Relaxed structures from a DFT study of these cases:
- Al on In's site with added H near the interface of amorphous HfO2 on amorphous In3GaZn2O8
- Al on In's site near the interface of amorphous HfO2 on amorphous In3GaZn2O8

They can include metastable forms and reference structures, such as a clean host or a free molecule. Learned potentials proposed many of the starting structures, and made any amorphous part.

A periodic cell (AlGa10HHf40In29O160Zn20, net moment 1 μB), relaxed in HSE06:
261
Lattice="11 0 0 0 11 0 0 0 26.6804" pbc="T T T"
O 4.344 5.779 0.33
In 1.72 9.241 0.268
O 5.056 0.019 0.524
O 3.48 8.286 0.726
Ga 0.835 4.076 0.75
O 10.52 5.401 0.926
In 9.646 1.821 0.952
Zn 5.095 1.88 1.091
O 0.408 7.789 1.119
O 7.035 5.311 1.44
Zn 6.911 7.402 1.428
O 7.443 9.67 1.477
O 8.864 7.358 1.563
In 9.629 9.394 1.805
In 1.914 0.934 1.933
O 0.617 2.586 1.91
O 0.72 10.204 1.918
O 1.948 5.062 1.967
In 4.857 9.519 1.958
In 3.676 6.526 2.112
Zn 7.242 0.412 2.308
O 3.578 2.147 2.413
In 8.907 5.291 2.359
Ga 0.742 6.462 2.398
O 9.262 0.41 2.485
O 6.457 2.282 2.512
Zn 5.95 4.129 2.459
O 9.188 3.224 2.759
O 5.391 7.631 2.774
O 3.127 10.409 2.943
Zn 3.034 3.81 3.241
O 2.13 7.352 3.269
O 4.613 5.037 3.454
O 5.783 10.706 3.545
O 10.511 5.982 3.667
In 1.555 9.243 3.726
Zn 4.234 0.86 3.834
O 10.274 9.096 3.903
Zn 7.797 2.444 3.958
In 0.009 3.357 3.989
O 7.917 5.646 4.245
O 0.669 1.289 4.314
In 9.968 0.108 4.546
O 1.873 3.943 4.748
In 5.791 6.582 4.672
In 9.269 7.392 4.728
O 8.038 0.683 4.923
O 7.302 8.096 4.892
In 6.628 9.935 5.306
O 3.514 1.339 5.499
O 9.807 3.673 5.633
O 7.086 3.101 5.661
O 3.857 6.896 5.702
Ga 8.111 4.66 5.846
O 1.863 9.225 5.778
In 1.56 1.2 6.24
In 2.633 5.23 6.176
O 6.34 5.491 6.35
O 4.741 9.705 6.341
O 10.718 0.019 6.558
O 9.96 7.941 6.598
Ga 3.375 8.447 6.559
Ga 4.295 0.422 6.913
In 7.645 1.439 6.921
Zn 5.524 3.598 6.884
Zn 0.378 9.18 7.06
O 7.426 10.382 7.161
O 5.596 1.599 7.404
O 8.852 5.356 7.434
O 1.009 5.49 7.387
O 3.842 4.271 7.504
In 10.553 3.959 7.664
O 2.742 0.326 7.862
O 0.873 2.297 7.896
Ga 9.241 7.067 8.004
O 9.084 2.295 8.069
Zn 6.516 5.986 8.173
O 2.855 8.102 8.332
In 10.32 0.547 8.571
O 6.379 4.034 8.82
Zn 1.476 6.674 8.829
O 7.602 7.535 8.756
O 0.584 9.701 8.989
In 7.056 9.683 9.05
Zn 5.494 1.4 9.434
Zn 2.084 2.026 9.388
O 10.542 7.043 9.363
In 4.325 4.479 9.545
In 2.719 9.943 9.47
O 5.049 10.471 9.493
O 9.072 10.012 9.557
O 7.348 1.187 9.807
In 8.049 3.279 9.799
O 10.029 4.246 9.79
O 5.314 6.376 9.764
O 3.995 2.484 9.874
O 2.613 5.777 10.229
Ga 10.466 8.837 10.371
O 10.5 1.232 10.476
O 2.297 0.539 10.739
Ga 9.788 5.881 10.808
In 3.83 7.284 10.904
In 7.009 7.03 10.981
O 6.615 9.048 11.077
O 1.66 3.064 11.155
O 7.982 5.224 11.181
In 8.668 0.476 11.305
O 9.112 7.611 11.323
O 3.624 9.197 11.32
O 1.109 8.152 11.368
Ga 5.199 10.183 11.484
In 10.639 3.004 11.604
O 8.562 2.656 11.812
Zn 0.774 0.245 11.913
In 3.523 1.966 11.913
O 10.239 9.974 11.949
O 4.01 4.147 12.062
In 2.003 4.869 12.092
H 1.574 9.541 12.137
O 5.361 0.924 12.206
O 10.845 5.222 12.196
O 5.271 6.797 12.491
Zn 8.054 4.17 12.921
O 7.821 10.662 13.009
In 9.024 8.776 13.095
O 10.835 1.482 13.16
Ga 4.969 5.129 13.243
Al 1.259 8.055 13.151
O 2.255 6.561 13.381
O 2.609 1.061 13.57
O 5.09 9.858 13.605
O 6.373 4.13 13.789
O 10.71 7.562 13.865
Zn 5.792 8.078 13.946
O 1.21 3.928 13.95
O 7.647 7.674 14.056
Hf 6.286 0.407 14.175
Zn 3.242 10.339 14.251
O 9.199 4.629 14.421
Hf 0 5.586 14.389
O 2.125 8.714 14.636
Zn 9.766 0.766 14.727
Hf 1.175 2.043 14.686
O 4.285 5.319 14.973
O 5.171 1.956 15.104
O 8.036 0.487 15.366
Hf 3.086 6.975 15.401
O 0.462 10.971 15.409
Zn 8.244 6.707 15.565
O 10.419 2.466 15.666
O 4.843 7.99 15.656
Hf 5.785 3.904 15.766
O 1.47 5.854 15.911
O 2.436 2.377 16.245
O 9.991 5.982 16.25
O 3.086 10.704 16.242
O 5.82 10.762 16.157
O 7.46 2.839 16.383
Hf 9.234 3.892 16.436
O 6.91 5.464 16.392
Hf 1.336 9.758 16.683
Hf 4.293 1.214 16.826
O 7.611 7.957 17.046
Hf 5.774 8.947 17.183
Hf 7.751 0.941 17.294
O 4.628 3.422 17.342
O 2.457 7.839 17.284
O 10.767 8.311 17.389
O 0.099 4.127 17.618
Hf 0.605 6.436 17.682
O 9.435 10.707 17.663
Hf 1.983 3.334 17.916
O 9.211 2.096 18.246
O 8.607 4.681 18.218
O 5.908 1.285 18.299
Hf 9.003 8.83 18.338
Hf 7.047 6.037 18.353
O 5.276 7.402 18.42
O 4.461 9.909 18.516
O 7.184 10.039 18.509
O 1.261 10.695 18.473
O 3.334 1.904 18.676
O 2.153 5.189 18.74
O 0.868 2.151 19.132
Hf 10.451 0.584 19.228
O 5.956 4.82 19.34
Hf 5.212 3.005 19.434
Hf 10.017 3.692 19.439
Hf 3.593 8.16 19.39
O 10.657 5.891 19.524
O 8.321 7.209 19.496
O 1.476 7.731 19.754
O 9.993 9.509 19.993
Hf 5.871 10.709 20.021
Hf 2.47 0.693 20.087
O 6.797 2.439 20.503
O 4.489 1.045 20.72
O 9.8 1.956 20.707
O 8.685 4.52 20.737
Hf 1.507 5.793 20.653
O 3.604 6.583 20.668
O 2.689 9.728 20.738
O 5.044 9.042 20.896
O 0.611 0.204 21.001
O 0.457 4.006 21.044
Hf 9.279 6.36 21.142
O 4.283 3.696 21.151
Hf 0.683 9.091 21.192
O 7.29 10.638 21.384
O 2.28 1.937 21.72
O 0.089 6.995 21.891
Hf 7.461 3.486 21.988
Hf 0.296 2.159 22.076
O 8.023 7.625 22.103
Hf 4.383 5.498 22.226
O 6.4 5.214 22.396
O 2.247 5.642 22.545
Hf 4.137 2.154 22.649
Hf 3.889 9.144 22.592
Hf 8.192 9.538 22.671
O 1.95 8.573 22.821
O 10.209 9.414 22.799
O 4.197 0.038 23.118
O 8.855 5.383 23.083
O 6.178 2.362 23.259
O 8.876 2.631 23.275
O 4.788 7.381 23.271
O 4.029 4.057 23.637
O 0.587 0.687 23.721
O 0.411 3.254 23.818
Hf 7.262 6.593 23.804
Hf 1.347 6.878 23.83
O 7.277 8.653 24.275
O 8.612 10.926 24.253
Hf 9.709 4.225 24.549
O 3.201 1.827 24.558
Hf 7.527 1.714 24.676
Hf 10.508 10.257 24.69
O 3.745 9.209 24.85
O 6.136 0.201 24.94
O 10.934 5.918 24.912
O 5.758 5.815 25.007
O 2.811 6.322 25.053
O 0.589 8.516 25.243
Hf 4.128 0.123 25.261
Hf 1.166 1.912 25.254
O 8.034 3.517 25.486
O 8.416 6.254 25.489
Hf 3.854 4.347 25.604
Hf 4.493 7.404 25.593
Hf 7.298 9.906 26.085
O 10.854 0.578 26.196
O 10.592 3.132 26.211
O 9.302 9.16 26.218
O 2.163 3.523 26.271
Zn 6.764 4.702 26.314
O 5.274 3.192 26.392
Hf 10.028 7.121 26.363
O 2.385 0.293 26.51
O 7.952 0.973 26.633
O 6.044 8.315 26.57

A periodic cell (AlGa10HHf40In29O160Zn20, charge -1), relaxed in HSE06:
261
Lattice="11 0 0 0 11 0 0 0 26.6804" pbc="T T T"
O 4.343 5.776 0.325
In 1.717 9.237 0.261
O 5.051 0.019 0.516
Ga 0.833 4.074 0.746
O 3.477 8.283 0.716
In 9.639 1.821 0.948
O 10.514 5.397 0.921
Zn 5.096 1.875 1.1
O 0.401 7.787 1.113
O 7.035 5.305 1.434
Zn 6.902 7.392 1.423
O 7.432 9.678 1.475
O 8.854 7.356 1.554
In 9.618 9.393 1.797
In 1.915 0.934 1.927
O 0.618 2.583 1.906
O 0.711 10.207 1.9
O 1.944 5.065 1.958
In 4.857 9.519 1.95
In 3.668 6.526 2.105
Zn 7.241 0.408 2.342
O 3.579 2.143 2.425
In 8.905 5.287 2.36
Ga 0.735 6.461 2.394
O 9.26 0.409 2.478
O 6.468 2.285 2.506
Zn 5.951 4.128 2.462
O 9.191 3.22 2.748
O 5.382 7.629 2.762
O 3.12 10.406 2.926
Zn 3.033 3.812 3.246
O 2.122 7.36 3.254
O 4.609 5.038 3.443
O 5.766 10.705 3.546
O 10.497 5.995 3.659
In 1.534 9.25 3.703
Zn 4.207 0.843 3.86
O 10.255 9.096 3.887
Zn 7.802 2.463 3.966
In 0.013 3.333 3.996
O 7.9 5.639 4.24
O 0.672 1.269 4.312
In 9.954 0.106 4.546
O 1.864 3.97 4.737
In 5.769 6.585 4.673
In 9.246 7.393 4.716
O 8.022 0.69 4.909
O 7.281 8.102 4.865
In 6.61 9.936 5.311
O 3.501 1.307 5.53
O 9.788 3.652 5.614
O 7.062 3.109 5.661
O 3.828 6.906 5.674
O 1.839 9.27 5.746
Ga 8.09 4.663 5.852
In 2.609 5.242 6.195
In 1.548 1.131 6.26
O 4.728 9.698 6.34
O 6.325 5.514 6.357
O 10.686 0.001 6.548
Ga 3.339 8.458 6.534
O 9.924 7.934 6.585
In 7.632 1.443 6.92
Zn 5.513 3.601 6.912
Ga 4.288 0.402 6.964
Zn 0.361 9.15 7.05
O 7.422 10.385 7.152
O 5.587 1.601 7.407
O 8.853 5.333 7.419
O 0.989 5.487 7.402
O 3.84 4.301 7.509
In 10.55 3.943 7.66
O 2.729 0.284 7.896
O 0.87 2.274 7.889
Ga 9.191 7.05 7.985
O 9.078 2.295 8.056
Zn 6.399 6.016 8.192
O 2.76 8.106 8.26
In 10.289 0.525 8.568
O 7.549 7.528 8.726
O 6.351 4.06 8.828
Zn 1.44 6.681 8.877
O 0.542 9.703 8.952
In 7.047 9.665 9.044
O 10.476 7.018 9.332
Zn 5.497 1.409 9.448
Zn 2.071 1.976 9.395
In 2.647 9.869 9.509
O 5.074 10.479 9.466
In 4.283 4.5 9.569
O 9.05 10.001 9.562
O 7.353 1.229 9.807
In 8.035 3.3 9.804
O 10.024 4.234 9.787
O 5.237 6.412 9.82
O 3.986 2.486 9.862
O 2.584 5.747 10.219
Ga 10.51 8.793 10.375
O 10.502 1.21 10.465
O 2.296 0.516 10.757
Ga 9.773 5.879 10.803
In 6.97 7.027 10.97
In 3.722 7.214 11.136
O 6.63 9.061 11.09
O 1.667 3.075 11.159
O 7.96 5.209 11.162
O 1.097 8.083 11.238
In 8.673 0.458 11.285
O 9.073 7.589 11.324
O 3.64 9.181 11.286
Ga 5.192 10.179 11.444
In 10.648 2.975 11.567
O 8.577 2.649 11.825
In 3.527 1.988 11.896
O 10.253 9.955 11.933
Zn 0.826 0.16 11.986
O 4.004 4.186 12.052
In 1.971 4.897 12.097
O 5.362 0.914 12.187
O 10.815 5.21 12.204
O 5.353 6.788 12.538
Zn 8.051 4.165 12.909
H 1.732 9.898 12.923
Al 1.324 8.207 13.022
O 7.823 10.671 13.001
In 9.042 8.773 13.073
O 10.889 1.49 13.158
O 2.481 6.743 13.199
Ga 4.976 5.123 13.26
O 2.694 1.225 13.629
O 5.044 9.867 13.616
O 6.373 4.103 13.794
O 10.793 7.588 13.785
O 1.228 4.029 13.967
Zn 5.809 8.114 13.953
O 7.671 7.754 14.115
Zn 3.122 10.346 14.146
Hf 6.278 0.393 14.15
O 9.142 4.714 14.428
Hf 10.954 5.651 14.376
Zn 9.782 0.81 14.704
Hf 1.198 2.128 14.667
O 2.071 8.639 14.83
O 4.285 5.297 14.983
O 5.196 1.947 15.122
O 8.051 0.513 15.345
O 0.478 0.029 15.426
Hf 3.12 6.995 15.44
O 10.408 2.531 15.619
Zn 8.224 6.696 15.564
O 4.89 7.976 15.68
Hf 5.783 3.893 15.77
O 1.458 5.911 15.867
O 3.104 10.703 16.203
O 5.858 10.754 16.166
O 2.434 2.383 16.259
O 9.99 6.004 16.264
O 7.468 2.846 16.399
Hf 9.227 3.92 16.432
O 6.912 5.455 16.407
Hf 1.349 9.764 16.62
Hf 4.3 1.193 16.815
O 7.629 7.944 17.066
Hf 5.802 8.949 17.197
Hf 7.762 0.935 17.273
O 4.626 3.422 17.353
O 2.547 7.766 17.381
O 10.81 8.306 17.391
O 0.119 4.132 17.612
O 9.45 10.69 17.646
Hf 0.631 6.425 17.679
Hf 2.002 3.322 17.931
O 9.238 2.081 18.233
O 8.619 4.673 18.232
O 5.92 1.278 18.294
Hf 9.033 8.817 18.329
Hf 7.052 6.036 18.363
O 5.31 7.399 18.444
O 4.471 9.902 18.521
O 7.209 10.032 18.521
O 1.288 10.687 18.471
O 3.349 1.884 18.674
O 2.164 5.18 18.749
O 0.88 2.144 19.135
Hf 10.474 0.566 19.209
Hf 3.58 8.138 19.348
Hf 5.222 2.989 19.426
Hf 10.03 3.676 19.43
O 5.971 4.807 19.35
O 10.666 5.878 19.528
O 8.339 7.201 19.501
O 1.462 7.717 19.77
O 10.004 9.503 19.989
Hf 5.895 10.707 20.026
Hf 2.486 0.663 20.072
O 6.808 2.426 20.5
O 4.504 1.039 20.718
O 9.817 1.937 20.698
O 8.705 4.499 20.745
Hf 1.51 5.784 20.654
O 3.607 6.583 20.664
O 2.708 9.702 20.731
O 5.083 9.057 20.917
O 0.63 0.188 20.996
O 0.469 3.993 21.043
O 4.287 3.688 21.145
Hf 9.287 6.345 21.14
Hf 0.692 9.08 21.19
O 7.321 10.655 21.387
O 2.292 1.922 21.707
O 0.088 6.98 21.904
Hf 7.461 3.479 21.982
Hf 0.311 2.144 22.061
O 8.029 7.616 22.101
Hf 4.385 5.492 22.213
O 6.402 5.21 22.388
O 2.253 5.635 22.546
Hf 4.138 2.146 22.639
Hf 3.902 9.136 22.576
Hf 8.197 9.53 22.665
O 1.956 8.564 22.819
O 10.212 9.406 22.797
O 4.195 0.032 23.113
O 8.851 5.375 23.086
O 6.178 2.357 23.255
O 8.873 2.623 23.27
O 4.794 7.369 23.27
O 4.033 4.052 23.631
O 0.593 0.677 23.717
O 0.409 3.242 23.81
Hf 7.259 6.59 23.799
Hf 1.346 6.874 23.824
O 8.613 10.919 24.246
O 7.274 8.651 24.27
Hf 9.711 4.216 24.54
O 3.2 1.824 24.552
Hf 7.529 1.708 24.667
Hf 10.508 10.253 24.685
O 3.749 9.204 24.845
O 6.135 0.196 24.933
O 10.931 5.912 24.909
O 5.757 5.806 25.005
O 2.809 6.318 25.051
Hf 1.166 1.907 25.249
O 0.586 8.512 25.238
Hf 4.126 0.119 25.253
O 8.035 3.512 25.481
O 8.41 6.257 25.485
Hf 3.855 4.343 25.597
Hf 4.493 7.399 25.586
Hf 7.295 9.906 26.082
O 10.851 0.577 26.188
O 10.593 3.129 26.206
O 9.298 9.159 26.215
O 2.162 3.519 26.266
Zn 6.762 4.692 26.311
O 5.269 3.186 26.393
Hf 10.023 7.115 26.359
O 2.382 0.29 26.501
O 7.955 0.97 26.618
O 6.043 8.311 26.566

A periodic cell (AlGa10HHf40In29O160Zn20, net moment 1 μB), relaxed in HSE06:
261
Lattice="11 0 0 0 11 0 0 0 26.6804" pbc="T T T"
O 4.329 5.762 0.331
In 1.718 9.238 0.281
O 5.052 0 0.52
Ga 0.826 4.069 0.749
O 3.479 8.272 0.727
O 10.508 5.388 0.912
In 9.638 1.814 0.954
Zn 5.08 1.871 1.077
O 0.415 7.766 1.113
O 7.015 5.304 1.441
Zn 6.91 7.404 1.429
O 7.444 9.65 1.467
O 8.866 7.348 1.555
In 9.632 9.382 1.815
O 0.589 2.58 1.891
O 0.719 10.184 1.927
In 1.885 0.929 1.972
O 1.939 5.041 1.986
In 4.844 9.51 1.971
In 3.68 6.506 2.123
Zn 7.239 0.391 2.3
In 8.895 5.288 2.346
O 3.56 2.149 2.389
Ga 0.746 6.455 2.404
O 9.255 0.398 2.483
O 6.425 2.26 2.516
Zn 5.944 4.117 2.476
O 9.163 3.221 2.756
O 5.395 7.621 2.774
O 3.127 10.405 2.964
Zn 3.024 3.791 3.27
O 2.136 7.337 3.283
O 4.601 5.024 3.474
O 5.797 10.686 3.547
O 10.521 5.937 3.669
Zn 4.274 0.88 3.79
In 1.574 9.229 3.771
Zn 7.785 2.417 3.943
O 10.293 9.081 3.916
In 10.982 3.406 3.976
O 7.92 5.651 4.238
O 0.664 1.325 4.284
In 9.991 0.108 4.543
In 5.81 6.578 4.674
In 9.288 7.386 4.744
O 1.868 3.885 4.804
O 8.053 0.672 4.935
O 7.315 8.084 4.935
In 6.654 9.932 5.319
O 3.542 1.402 5.442
O 7.096 3.097 5.644
O 9.816 3.718 5.662
O 3.899 6.886 5.745
Ga 8.119 4.663 5.835
O 1.901 9.152 5.837
In 1.574 1.374 6.191
In 2.64 5.239 6.168
O 6.355 5.467 6.352
O 4.759 9.73 6.369
O 10.77 0.073 6.566
O 9.988 7.972 6.616
Ga 3.435 8.434 6.599
Ga 4.296 0.47 6.84
Zn 5.522 3.604 6.842
In 7.654 1.45 6.911
Zn 0.391 9.233 7.053
O 7.442 10.393 7.192
O 5.602 1.608 7.403
O 1.018 5.538 7.39
O 3.831 4.239 7.497
O 8.834 5.405 7.46
In 10.55 4.012 7.675
O 2.742 0.435 7.801
O 0.868 2.36 7.915
Ga 9.282 7.115 8.026
O 9.078 2.319 8.083
Zn 6.671 5.948 8.16
O 2.995 8.114 8.446
In 10.349 0.604 8.561
O 6.406 3.987 8.814
Zn 1.502 6.686 8.832
O 7.658 7.573 8.808
O 0.619 9.712 9.03
In 7.053 9.74 9.079
Zn 5.488 1.433 9.414
Zn 2.082 2.111 9.4
O 10.59 7.099 9.413
In 2.764 10.081 9.374
In 4.363 4.471 9.509
O 4.976 10.514 9.541
O 9.081 10.064 9.603
O 5.44 6.307 9.708
O 7.327 1.147 9.828
In 8.067 3.267 9.797
O 10.037 4.285 9.806
O 3.99 2.501 9.904
O 2.676 5.837 10.229
Ga 10.425 8.908 10.369
O 10.483 1.293 10.476
In 3.994 7.402 10.573
O 2.281 0.565 10.749
Ga 9.809 5.918 10.822
In 7.053 7.052 11.012
O 6.472 9.019 11.028
O 1.649 3.103 11.164
O 8.024 5.265 11.218
In 8.68 0.518 11.327
O 3.503 9.19 11.312
O 9.15 7.677 11.353
H 2.006 8.776 11.424
Ga 5.113 10.209 11.514
In 10.633 3.066 11.642
O 1.178 8.255 11.573
O 8.548 2.682 11.809
Zn 0.743 0.357 11.869
In 3.508 1.998 11.944
O 10.338 9.988 11.996
O 3.991 4.141 12.106
In 2.032 4.926 12.065
O 5.333 0.94 12.237
O 10.879 5.276 12.205
O 5.243 6.817 12.431
Zn 8.055 4.195 12.933
O 7.812 10.636 12.982
In 9.039 8.815 13.137
O 10.783 1.513 13.172
Ga 4.973 5.169 13.224
Al 1.202 7.992 13.312
O 2.547 1.003 13.541
O 2.115 6.48 13.529
O 5.068 9.853 13.576
O 6.368 4.157 13.775
O 1.195 3.885 13.939
O 10.645 7.555 13.949
Zn 5.767 8.061 13.915
O 7.632 7.672 14.031
Hf 6.275 0.405 14.179
Zn 3.273 10.356 14.313
O 9.23 4.59 14.421
Hf 0.038 5.541 14.427
O 2.135 8.736 14.623
Hf 1.158 2.019 14.699
Zn 9.754 0.766 14.753
O 4.297 5.341 14.973
O 5.162 1.954 15.084
O 8.02 0.459 15.361
Hf 3.081 6.951 15.441
O 0.441 10.94 15.399
Zn 8.254 6.716 15.549
O 4.825 8.001 15.636
O 10.421 2.443 15.703
Hf 5.789 3.904 15.749
O 1.488 5.791 15.982
O 5.784 10.754 16.134
O 2.432 2.386 16.237
O 9.99 5.967 16.26
O 3.058 10.72 16.264
O 7.455 2.82 16.361
Hf 9.221 3.884 16.448
O 6.932 5.45 16.376
Hf 1.313 9.756 16.713
Hf 4.288 1.23 16.829
O 7.602 7.952 17.035
Hf 5.761 8.94 17.176
Hf 7.745 0.935 17.3
O 4.642 3.411 17.325
O 2.438 7.851 17.275
O 10.752 8.305 17.393
O 0.072 4.115 17.637
Hf 0.586 6.428 17.712
O 9.43 10.704 17.662
Hf 1.955 3.333 17.916
O 8.59 4.669 18.222
O 5.9 1.279 18.293
O 9.183 2.087 18.259
Hf 7.043 6.032 18.344
Hf 8.987 8.827 18.34
O 5.258 7.392 18.399
O 4.457 9.899 18.51
O 7.172 10.037 18.492
O 1.243 10.693 18.481
O 3.321 1.911 18.672
O 2.14 5.174 18.753
O 0.853 2.14 19.132
Hf 10.432 0.579 19.244
O 5.938 4.825 19.324
Hf 5.205 3.008 19.437
Hf 3.59 8.155 19.405
Hf 9.999 3.683 19.456
O 10.641 5.882 19.532
O 8.309 7.204 19.489
O 1.467 7.719 19.745
O 9.98 9.505 19.991
Hf 5.855 10.702 20.018
Hf 2.459 0.696 20.092
O 6.788 2.445 20.499
O 4.478 1.038 20.713
O 9.787 1.949 20.716
O 8.664 4.519 20.735
Hf 1.496 5.783 20.666
O 3.596 6.575 20.669
O 2.677 9.726 20.731
O 5.03 9.032 20.889
O 0.601 0.197 21.005
O 0.442 3.999 21.047
O 4.275 3.692 21.149
Hf 9.265 6.355 21.154
Hf 0.674 9.084 21.195
O 7.284 10.625 21.366
O 2.27 1.934 21.719
O 0.081 6.991 21.887
Hf 7.452 3.482 21.997
Hf 0.285 2.15 22.092
O 8.011 7.622 22.099
Hf 4.375 5.495 22.234
O 6.391 5.208 22.396
O 2.238 5.638 22.549
Hf 3.881 9.137 22.601
Hf 4.129 2.148 22.654
Hf 8.186 9.536 22.668
O 1.943 8.567 22.814
O 10.202 9.407 22.793
O 4.187 0.033 23.114
O 8.845 5.377 23.078
O 6.17 2.352 23.253
O 8.871 2.625 23.274
O 4.784 7.374 23.265
O 4.02 4.049 23.633
O 0.579 0.682 23.722
O 0.408 3.25 23.817
Hf 7.252 6.59 23.81
Hf 1.34 6.876 23.841
O 8.607 10.923 24.245
O 7.271 8.651 24.266
O 3.196 1.822 24.556
Hf 9.703 4.217 24.552
Hf 7.517 1.706 24.681
Hf 10.5 10.246 24.695
O 3.742 9.199 24.844
O 6.127 0.193 24.935
O 10.925 5.912 24.905
O 5.746 5.806 25.005
O 2.804 6.314 25.048
O 0.589 8.509 25.241
Hf 4.118 0.115 25.266
Hf 1.159 1.899 25.265
O 8.02 3.515 25.477
O 8.41 6.249 25.483
Hf 3.846 4.334 25.603
Hf 4.484 7.394 25.605
Hf 7.292 9.896 26.083
O 10.844 0.563 26.195
O 10.579 3.119 26.197
O 9.295 9.149 26.206
O 2.15 3.522 26.263
Zn 6.751 4.692 26.318
O 5.27 3.17 26.367
Hf 10.025 7.114 26.362
O 2.376 0.289 26.507
O 7.942 0.965 26.628
O 6.048 8.296 26.554
